Relaxed surfaces of ZnGeSb2 (I-42d)

Miller indices refer to the conventional cell with roughly a = 6.1 Å, c = 12.1 Å. A slab's termination, or an adsorbate's site, needn't be the most stable one. Unless it was free, the lattice is the bulk crystal's, which may come from another functional.

A (101) slab (6 Ge, 12 Sb and 6 Zn atoms), relaxed in r2SCAN+D4 with the first 10 atoms held:
24
Lattice="6.0937 0 0 -3.0469 6.7793 0 0 0 29.9304" pbc="T T F"
Zn 3.047 4.041 11.903
Sb 1.55 2.003 12.584
Zn 0 6.745 13.264
Sb -1.523 4.72 13.921
Ge 0 2.671 14.625
Sb 4.544 0.634 15.305
Ge 3.047 5.376 15.986
Sb 1.523 3.327 16.69
Zn 3.047 1.302 17.347
Sb -1.497 6.044 18.027
Sb 1.987 5.359 7.208
Zn 2.598 2.982 8.158
Sb 1.297 0.485 8.357
Ge 0.112 5.445 9.114
Sb -1.484 3.336 9.83
Ge 0.001 1.267 10.552
Sb 1.484 6.055 11.291
Zn -0.066 3.936 18.711
Sb 4.452 1.966 19.431
Ge 3.029 6.749 20.054
Sb 1.68 4.504 20.633
Ge 3.271 2.624 21.795
Zn -0.08 5.804 21.913
Sb 1.23 0.822 22.263

A (110) slab (6 Ge, 12 Sb and 6 Zn atoms), relaxed in r2SCAN+D4:
24
Lattice="7.4325 0 0 -2.4364 7.0218 0 0 0 25.0901" pbc="T T F"
Sb 2.456 6.189 6.726
Sb -0.104 2.659 7.062
Ge 7.071 0.104 7.658
Zn 2.229 3.778 7.678
Zn 1.505 6.932 9.118
Sb 3.802 2.541 9.348
Ge -1.16 3.506 9.34
Sb -1.043 6.153 9.308
Sb 2.609 6.062 11.364
Sb 0.063 2.581 11.512
Ge 2.584 3.416 11.54
Zn -2.373 7 11.451
Ge 1.366 6.927 13.55
Zn -1.155 3.489 13.639
Sb -1.155 6.092 13.579
Sb 3.827 2.551 13.726
Sb 2.584 6.052 15.742
Sb 0.175 2.643 15.782
Ge -2.378 7.016 15.75
Zn 2.723 3.421 15.972
Zn 3.448 0.267 17.412
Ge 5.853 3.615 17.432
Sb -1.322 6.17 18.028
Sb 3.675 2.678 18.364

A (101) slab (12 Ge, 24 Sb and 12 Zn atoms), relaxed in r2SCAN+D4 with the first 22 atoms held:
48
Lattice="7.4325 0 0 -2.4364 11.1164 0 0 0 30.6108" pbc="T T F"
Zn 4.934 1.123 11.903
Zn 0 6.681 11.903
Sb 3.69 3.323 12.584
Sb -1.245 8.881 12.584
Zn 1.218 2.793 13.264
Zn 3.716 8.351 13.264
Sb -0.004 5.013 13.921
Sb 2.494 10.571 13.921
Ge 4.934 4.463 14.625
Ge 0 10.021 14.625
Sb 1.214 1.154 15.305
Sb 3.712 6.712 15.305
Ge 6.153 0.575 15.986
Ge 1.218 6.133 15.986
Sb 4.908 2.805 16.69
Sb -0.026 8.363 16.69
Zn 2.436 2.245 17.347
Zn 4.934 7.804 17.347
Sb 1.192 4.446 18.027
Sb 3.69 10.004 18.027
Zn 6.153 3.916 18.708
Zn 1.218 9.474 18.708
Sb 1.593 7.01 7.248
Zn -0.785 7.413 8.343
Sb 5.111 9.559 8.276
Zn 3.375 2.058 8.468
Sb 2.078 4.336 8.58
Ge -0.389 3.11 8.875
Ge 2.688 8.673 9.059
Sb 1.305 10.978 9.831
Sb 6.143 5.429 9.941
Ge -1.276 10.565 10.508
Ge 3.635 5.1 10.634
Sb 0.003 1.75 11.187
Sb 2.447 7.321 11.316
Sb 4.886 6.146 19.29
Sb 2.577 0.66 19.428
Ge 0.074 0.027 20.029
Ge 2.459 5.524 20.069
Sb 6.158 2.197 20.722
Sb 0.972 7.657 20.708
Ge 5.845 7.163 21.514
Ge 3.757 1.363 21.787
Zn 2.757 8.899 22.021
Sb 2.751 3.93 22.189
Sb 5.167 9.665 22.279
Zn -0.174 3.883 22.428
Sb 5.225 5.36 23.408

A (112) slab (6 Ge, 12 Sb and 6 Zn atoms), relaxed in r2SCAN+D4 with the first 8 atoms held:
24
Lattice="7.4325 0 0 0 8.6178 0 0 0 22.195" pbc="T T F"
Sb 2.472 0.019 10.682
Sb 6.188 2.136 10.682
Sb 2.494 4.29 10.651
Sb 6.21 6.482 10.651
Zn 0 0 11.544
Zn 3.716 2.154 11.544
Ge 0 4.309 11.544
Ge 3.716 6.463 11.544
Sb 5.155 0.144 6.896
Sb 1.438 2.011 6.896
Sb 5.265 4.425 7.638
Sb 1.549 6.347 7.638
Ge 2.77 0.015 8.048
Ge 6.486 2.14 8.048
Zn 2.735 4.013 7.969
Zn 6.451 6.76 7.969
Sb 7.186 0.138 14.163
Sb 3.469 2.016 14.163
Sb 7.393 4.233 14.202
Sb 3.677 6.54 14.202
Zn 4.804 4.203 14.445
Zn 1.087 6.57 14.445
Ge 4.819 0.044 15.403
Ge 1.102 2.111 15.403

A (001) slab (12 Ge, 24 Sb and 12 Zn atoms), relaxed in r2SCAN+D4 with the first 24 atoms held:
48
Lattice="8.6178 0 0 0 8.6178 0 0 0 30.934" pbc="T T F"
Sb 4.29 2.136 11.682
Sb 0.019 2.173 11.682
Sb 8.599 6.444 11.682
Sb 4.328 6.482 11.682
Ge 0 0 13.196
Zn 4.309 0 13.196
Zn 0 4.309 13.196
Ge 4.309 4.309 13.196
Sb 6.444 0.019 14.71
Sb 2.136 4.328 14.71
Sb 6.482 4.29 14.71
Sb 2.173 8.599 14.71
Ge 2.154 2.154 16.224
Zn 6.463 2.154 16.224
Zn 2.154 6.463 16.224
Ge 6.463 6.463 16.224
Sb 8.599 2.136 17.738
Sb 4.328 2.173 17.738
Sb 4.29 6.444 17.738
Sb 0.019 6.482 17.738
Zn 0 0 19.252
Ge 4.309 0 19.252
Ge 0 4.309 19.252
Zn 4.309 4.309 19.252
Ge 4.403 0.413 6.797
Zn 4.57 2.735 7.644
Zn 0.091 0.661 7.854
Ge 0.272 3.155 7.907
Sb 2.459 4.355 8.473
Sb 6.61 4.24 8.637
Sb 2.424 8.605 8.603
Sb 6.354 8.566 8.586
Zn 2.144 2.137 10.119
Ge 2.181 6.449 10.137
Zn 6.463 6.439 10.149
Ge 6.465 2.075 10.211
Sb 2.179 0.002 20.786
Sb 2.127 4.267 20.772
Sb 6.49 4.349 20.775
Sb 6.439 8.615 20.787
Zn 1.882 2.115 22.343
Ge 6.559 2.165 22.324
Ge 2.061 6.45 22.32
Zn 6.742 6.503 22.342
Sb 4.216 2.928 23.494
Sb 4.406 5.689 23.486
Sb 8.555 1.46 23.977
Sb 0.067 7.157 23.977

A (116) slab (12 Ge, 24 Sb and 12 Zn atoms), relaxed in r2SCAN+D4 with the first 16 atoms held:
48
Lattice="8.6178 0 0 0 14.275 0 0 0 23.8851" pbc="T T F"
Ge 0 2.569 10.796
Zn 4.309 2.569 10.796
Ge 2.154 9.707 10.796
Zn 6.463 9.707 10.796
Sb 0.019 5.18 11.245
Sb 2.136 12.317 11.245
Sb 4.29 5.145 11.261
Sb 6.482 12.283 11.261
Zn 2.154 5.805 12.624
Ge 6.463 5.805 12.624
Zn 0 12.942 12.624
Ge 4.309 12.942 12.624
Sb 8.599 1.243 13.089
Sb 4.328 1.278 13.073
Sb 2.173 8.381 13.089
Sb 6.444 8.415 13.073
Sb 6.404 6.179 7.249
Sb 4.369 13.316 7.249
Sb 2.178 6.034 7.45
Sb 8.594 13.172 7.45
Ge 1.125 3.735 7.724
Ge 1.03 10.872 7.724
Zn 7.212 3.808 7.779
Zn 3.56 10.946 7.779
Ge 4.369 6.396 8.902
Zn 8.482 6.444 8.86
Ge 6.404 13.533 8.902
Zn 2.29 13.581 8.86
Sb 2.166 1.948 9.401
Sb 6.437 1.897 9.418
Sb 4.335 9.034 9.418
Sb 8.606 9.085 9.401
Ge 2.121 1.73 14.503
Zn 6.466 1.836 14.52
Ge 0.033 8.868 14.503
Zn 4.306 8.974 14.52
Sb 1.936 4.349 14.846
Sb 0.218 11.487 14.846
Sb 6.354 4.518 14.996
Sb 4.418 11.655 14.996
Ge 4.025 5.509 15.779
Ge 6.747 12.647 15.779
Zn 8.527 5.65 15.914
Zn 2.245 12.787 15.914
Sb 7.225 0.654 16.835
Sb 3.547 7.791 16.835
Sb 1.507 0.762 16.927
Sb 0.648 7.899 16.927

A (114) slab (10 Ge, 20 Sb and 10 Zn atoms), relaxed in r2SCAN+D4 with the first 16 atoms held:
40
Lattice="8.6178 0 0 4.3089 10.5329 0 0 0 25.4503" pbc="T T F"
Ge 4.309 6.964 10.867
Zn 8.618 6.964 10.867
Sb 4.328 9.613 10.856
Sb 8.599 9.582 10.878
Sb 2.173 2.552 12.117
Sb 6.444 2.583 12.095
Zn 6.463 10.468 12.106
Ge 10.772 10.468 12.106
Zn 4.309 3.438 13.345
Ge 8.618 3.438 13.345
Sb 8.637 6.087 13.334
Sb 4.29 6.056 13.355
Ge 6.463 6.942 14.583
Zn 10.772 6.942 14.583
Sb 6.444 9.591 14.572
Sb 10.791 9.56 14.594
Sb 10.529 10.099 6.781
Sb 6.322 10.142 6.969
Zn 11.343 7.858 7.706
Ge 5.236 7.954 7.673
Sb 3.74 2.659 7.999
Zn 8.273 0.012 8.389
Ge 4.207 0.059 8.41
Zn 5.754 3.908 9.013
Sb 7.96 2.515 9.314
Sb 6.447 6.379 9.453
Sb 10.714 6.131 9.602
Ge 1.853 3.469 9.676
Sb 4.218 2.508 15.786
Sb 8.664 2.535 15.863
Zn 4.293 10.419 15.854
Ge 8.663 10.391 15.867
Zn 6.408 3.599 16.571
Sb 10.576 5.744 16.971
Sb 6.366 6.174 17.156
Ge 2.164 3.096 17.436
Ge 3.957 7.199 17.667
Zn 8.662 7.343 17.766
Sb 12.151 9.633 18.336
Sb 9.258 9.76 18.41

A (100) slab (8 Ge, 16 Sb and 8 Zn atoms), relaxed in r2SCAN+D4:
32
Lattice="6.0937 0 0 0 12.112 0 0 0 26.521" pbc="T T F"
Sb 4.821 11.377 7.093
Sb 0.777 1.348 7.237
Ge 2.902 0.242 8.736
Ge 5.56 3.202 8.812
Zn 5.69 9.641 8.845
Zn 3.821 5.043 9.102
Sb 4.656 7.47 10.007
Sb 1.486 4.345 10.143
Sb 1.609 10.539 10.19
Sb 4.413 1.533 10.484
Ge 0.123 6.04 11.67
Ge 3.143 8.97 11.672
Zn 6.086 12.03 11.663
Zn 2.907 3.046 11.913
Sb 1.635 7.508 13.243
Sb 1.411 1.452 13.278
Sb 4.561 4.546 13.259
Sb 4.58 10.602 13.262
Zn 0.14 9.102 14.608
Ge 5.997 2.914 14.849
Zn 3.055 5.974 14.858
Ge 2.924 12.096 14.85
Sb 4.728 7.589 16.037
Sb 1.438 4.483 16.331
Sb 1.561 10.401 16.378
Sb 4.484 1.414 16.514
Zn 5.32 11.099 17.419
Zn 3.451 3.585 17.676
Ge 3.581 9.258 17.709
Ge 0.145 6.298 17.785
Sb 2.27 7.404 19.284
Sb 4.319 5.321 19.428

A (211) slab (8 Ge, 16 Sb and 8 Zn atoms), relaxed in r2SCAN+D4 with the first 12 atoms held:
32
Lattice="7.4325 0 0 -0.0617 11.38 0 0 0 24.6059" pbc="T T F"
Zn 6.153 5.683 10.463
Sb 3.681 6.489 10.772
Zn 4.934 1.618 11.128
Sb 2.463 2.409 11.472
Ge 3.655 8.933 11.793
Sb 1.161 9.752 12.148
Ge 2.436 4.867 12.457
Sb 7.375 5.701 12.778
Zn 1.218 0.802 13.122
Sb 6.179 1.607 13.431
Zn 7.371 8.117 13.787
Sb 4.899 8.908 14.131
Sb 2.521 4.061 7.334
Ge 5.151 4.368 7.345
Sb 0.886 0.106 7.911
Sb 7.066 7.283 8.516
Zn 3.158 10.773 8.539
Zn 1.923 6.174 8.803
Ge 1.251 2.518 9.11
Sb 6.138 3.21 9.475
Ge 0.043 9.605 9.71
Sb 5.029 10.549 10.221
Ge 6.152 3.985 14.542
Sb 3.609 4.939 14.857
Ge 5.055 0 15.12
Sb 2.598 0.842 15.416
Zn 3.07 7.522 15.351
Zn 1.952 3.282 16.021
Sb 0.775 8.008 16.411
Ge 0.925 10.552 16.49
Sb 7.009 3.43 17.037
Sb 6.383 0.582 17.392

A (213) slab (10 Ge, 20 Sb and 10 Zn atoms), relaxed in r2SCAN+D4 with the first 15 atoms held:
40
Lattice="7.4325 0 0 2.4981 13.3951 0 0 0 25.2816" pbc="T T F"
Ge 4.934 7.396 10.801
Sb 7.406 11.799 11.103
Ge 8.651 9.475 11.365
Sb 1.192 0.446 11.658
Zn 4.934 11.555 11.93
Sb 4.93 2.534 12.193
Zn 6.153 0.239 12.495
Sb 1.214 4.649 12.767
Ge 2.436 2.318 13.059
Sb 4.908 6.72 13.362
Ge 6.153 4.397 13.624
Sb 8.624 8.763 13.916
Zn 2.436 6.476 14.189
Sb 4.93 10.85 14.451
Zn 6.153 8.555 14.753
Sb 6.261 11.073 6.714
Sb 2.432 12.958 7.5
Zn 6.936 9.134 8.117
Sb 3.756 1.535 8.158
Zn 4.066 11.015 8.162
Ge 7.455 12.595 8.567
Sb 3.906 5.783 9.024
Ge 1.311 1.182 9.103
Sb 7.428 3.422 9.461
Zn 4.792 3.413 9.695
Sb 7.472 7.529 10.022
Zn 1.619 5.328 10.113
Sb 3.711 9.755 10.458
Sb 8.41 12.932 15.022
Ge 2.383 10.685 15.285
Sb 2.467 1.406 15.589
Zn 7.349 1.481 15.935
Sb 6.167 3.845 16.245
Ge 6.082 12.44 16.328
Zn 3.601 3.542 16.39
Sb 2.446 5.768 16.881
Ge 3.771 8.001 16.919
Ge 7.342 6.1 17.065
Sb 6.696 8.56 17.467
Sb 1.948 9.712 17.764

A (102) slab (10 Ge, 20 Sb and 10 Zn atoms), relaxed in r2SCAN+D4:
40
Lattice="6.0937 0 0 0 17.1824 0 0 0 22.9087" pbc="T T F"
Sb 1.329 8.593 6.836
Sb 1.439 12.974 6.77
Sb 1.438 4.182 7.023
Sb 1.542 17.178 6.984
Zn 2.66 6.478 7.545
Zn 2.622 10.75 7.54
Ge 2.708 14.954 7.717
Ge 2.82 2.102 7.795
Sb 4.726 10.778 9.131
Ge 0.16 8.603 9.176
Zn 0.278 12.857 9.195
Ge 0.079 4.335 9.312
Sb 4.635 6.485 9.255
Zn 0.146 17.102 9.302
Sb 4.732 14.959 9.37
Sb 4.759 2.091 9.477
Ge 3.235 10.761 11.335
Zn 3.09 6.476 11.369
Sb 1.623 8.636 11.424
Zn 3.09 2.088 11.54
Sb 1.652 4.282 11.454
Sb 1.632 12.873 11.454
Sb 1.623 17.111 11.485
Ge 3.235 14.986 11.574
Sb 4.759 6.474 13.431
Sb 4.732 10.787 13.539
Ge 0.079 4.23 13.596
Zn 0.146 8.645 13.607
Sb 4.635 2.08 13.654
Zn 0.278 12.89 13.714
Ge 0.16 17.144 13.733
Sb 4.726 14.969 13.777
Ge 2.82 6.462 15.113
Ge 2.708 10.793 15.192
Zn 2.66 2.086 15.363
Zn 2.622 14.997 15.369
Sb 1.438 4.382 15.886
Sb 1.542 8.569 15.925
Sb 1.439 12.773 16.139
Sb 1.329 17.154 16.072

A (111) slab (12 Ge, 24 Sb and 12 Zn atoms), relaxed in r2SCAN+D4 with the first 20 atoms held:
48
Lattice="8.6178 0 0 -4.3089 12.8556 0 0 0 25.9694" pbc="T T F"
Zn 2.154 2.131 10.71
Ge 6.463 2.131 10.71
Sb -2.136 9.979 11.235
Sb 2.136 9.991 11.2
Zn 0 11.411 11.725
Ge 4.309 11.411 11.725
Sb 4.328 6.416 12.215
Sb -0.019 6.404 12.25
Zn -2.154 7.836 12.74
Ge 2.154 7.836 12.74
Sb 2.136 2.841 13.23
Sb 6.482 2.829 13.265
Zn 0 4.261 13.755
Ge 4.309 4.261 13.755
Sb 0.019 12.122 14.244
Sb 4.29 12.109 14.28
Ge 2.154 0.686 14.77
Zn 6.463 0.686 14.77
Sb -2.173 8.547 15.259
Sb 2.173 8.534 15.295
Sb 1.968 11.527 6.633
Sb -2.268 11.277 6.94
Sb -0.713 7.644 7.84
Zn 1.277 9.329 7.916
Zn 4.113 12.256 7.932
Ge -0.052 12.271 7.958
Ge -2.586 9.339 8.745
Sb 6.327 4.24 9.029
Sb 3.52 8.329 8.962
Sb 2.003 4.354 9.296
Ge -0.202 5.735 9.661
Zn 4.167 5.718 9.697
Sb 0.012 0.703 10.169
Sb 4.281 0.706 10.235
Ge -0.016 9.959 15.766
Zn 4.331 10.011 15.884
Sb -0.16 4.848 16.315
Sb 4.428 5.057 16.318
Zn 2.052 6.134 16.288
Ge -2.087 6.569 17.112
Sb 2.095 1.383 17.328
Sb 6.633 1.398 17.325
Zn 4.365 2.627 17.25
Ge 0.061 2.927 18.211
Zn -2.159 11.765 18.163
Ge 2.327 11.802 18.166
Sb 0.101 10.385 18.366
Sb 4.337 10.277 18.555

A (111) slab (12 Ge, 24 Sb and 12 Zn atoms), relaxed in r2SCAN+D4 with the first 20 atoms held:
48
Lattice="8.6178 0 0 -4.3089 12.8556 0 0 0 25.9694" pbc="T T F"
Zn 2.154 2.131 10.71
Ge 6.463 2.131 10.71
Sb -2.136 9.979 11.235
Sb 2.136 9.991 11.2
Zn 0 11.411 11.725
Ge 4.309 11.411 11.725
Sb 4.328 6.416 12.215
Sb -0.019 6.404 12.25
Zn -2.154 7.836 12.74
Ge 2.154 7.836 12.74
Sb 2.136 2.841 13.23
Sb 6.482 2.829 13.265
Zn 0 4.261 13.755
Ge 4.309 4.261 13.755
Sb 0.019 12.122 14.244
Sb 4.29 12.109 14.28
Ge 2.154 0.686 14.77
Zn 6.463 0.686 14.77
Sb -2.173 8.547 15.259
Sb 2.173 8.534 15.295
Sb 1.935 11.465 6.659
Sb -2.306 11.208 6.995
Sb -0.736 7.557 7.876
Zn 1.225 9.271 7.93
Ge -0.078 12.218 7.99
Zn 4.076 12.211 7.959
Ge -2.622 9.241 8.776
Sb 1.903 4.159 8.949
Sb 3.445 8.274 9.025
Sb 6.266 4.268 9.133
Ge -0.159 5.653 9.689
Zn 3.925 5.554 9.779
Sb 0.013 0.703 10.168
Sb 4.273 0.701 10.243
Ge -0.017 9.956 15.775
Zn 4.326 10.005 15.892
Sb -0.15 4.844 16.33
Sb 4.422 5.056 16.329
Zn 2.054 6.144 16.301
Ge -2.084 6.551 17.088
Sb 2.102 1.379 17.329
Sb 6.633 1.402 17.326
Zn 4.365 2.629 17.262
Ge 0.064 2.915 18.217
Zn -2.175 11.766 18.171
Ge 2.316 11.807 18.179
Sb 0.09 10.396 18.373
Sb 4.325 10.281 18.563

A (103) slab (8 Ge, 16 Sb and 8 Zn atoms), relaxed in r2SCAN+D4 with the first 12 atoms held:
32
Lattice="6.0937 0 0 -3.0469 10.9648 0 0 0 27.3367" pbc="T T F"
Ge 3.047 4.15 11.347
Sb 1.523 6.278 11.753
Zn 3.047 8.362 12.188
Sb 1.55 10.468 12.609
Zn 0 1.61 13.03
Sb 4.57 3.694 13.465
Ge 0 5.822 13.871
Sb -1.55 7.928 14.292
Ge 0 10.034 14.713
Sb 1.523 1.198 15.119
Zn 3.047 3.282 15.554
Sb 1.55 5.388 15.975
Sb 1.402 7.239 7.273
Ge 1.984 4.78 7.974
Sb 4.372 0.311 8.166
Ge 2.779 9.111 8.417
Zn -0.386 2.357 9.095
Sb 4.415 4.666 9.121
Zn 0.073 6.609 9.578
Sb -1.422 8.729 10.135
Ge 0.016 10.944 10.488
Sb 1.466 2.058 10.9
Zn 3.097 7.454 16.433
Sb 1.493 9.516 16.871
Ge 0.033 0.703 17.303
Sb 4.655 2.867 17.614
Ge 0.083 5.025 18.118
Zn -0.565 9.407 18.625
Sb -1.81 6.829 18.684
Zn 2.622 2.655 19.253
Sb 1.205 0.453 19.646
Sb 2.09 5.168 19.949
